Relaxed point defects in Ni2Ga3 (P-3m1)

Each is one defect in a periodic cell, named by the atoms that it adds and removes. Nearby atoms may have rearranged, and its site needn't be the most stable one. Unless it was free, the lattice is the bulk crystal's, which may come from another functional.

One Ga vacancy (Ga35Ni24), relaxed in r2SCAN:
59
Lattice="8.0439 0 -4.8477 -4.022 6.9662 -4.8477 4.022 6.9662 4.8477" pbc="T T T"
Ga 1.981 5.83 -6.609
Ga 6.044 5.83 -6.61
Ni 4.022 9.288 -6.583
Ni 4.015 4.656 -5.548
Ni 1.975 8.107 -5.527
Ni 6.069 8.106 -5.527
Ga 4.027 7.025 -5.001
Ga 5.979 10.424 -5.001
Ga 6.082 3.463 -4.907
Ga 2.019 3.486 -4.836
Ga -0.013 6.966 -4.802
Ga 8.05 6.955 -4.802
Ni 4.066 2.333 -4.169
Ni -2.043 5.837 -4.169
Ni 2.029 5.812 -4.171
Ni 6.035 5.775 -4.175
Ni -0.027 9.302 -4.175
Ni 8.029 9.3 -4.171
Ni 6.058 12.788 -4.175
Ni 4.022 9.288 -4.113
Ga 6.27 1.295 -3.087
Ga 8.042 4.372 -3.087
Ga -0.001 4.637 -3.101
Ga 4.043 4.657 -3.118
Ga 2.02 8.14 -3.109
Ga 6.017 8.129 -3.109
Ga -2.245 8.265 -3.087
Ga 4.028 11.596 -3.109
Ga 8.022 11.622 -3.118
Ga 4.038 2.3 -1.762
Ga 2.023 5.813 -1.751
Ga 6.069 5.819 -1.761
Ga 10.028 5.802 -1.762
Ga -0.006 9.25 -1.761
Ga 8.031 9.295 -1.751
Ga 2.012 12.757 -1.751
Ga 0 2.322 -1.652
Ga 4.022 9.288 -1.724
Ni 2.018 1.15 -0.685
Ni 4.036 4.644 -0.7
Ni 0.006 4.656 -0.685
Ni 8.044 4.686 -0.679
Ni 2.011 8.12 -0.676
Ni 6.039 8.131 -0.676
Ni 10.041 8.126 -0.685
Ni -0.007 11.598 -0.7
Ni 4.016 11.613 -0.676
Ga 6.081 3.449 -0.154
Ga 1.969 3.45 -0.059
Ga 4.021 6.958 0.011
Ga 8.05 6.977 0.046
Ga 2.004 10.454 0.011
Ni 1.999 5.762 0.679
Ni 6.03 5.786 0.677
Ni 4.022 9.288 0.703
Ga 4.023 4.62 1.73
Ga 2.017 8.13 1.747
Ga 6.027 8.131 1.747
Ga 4.015 7.019 4.788
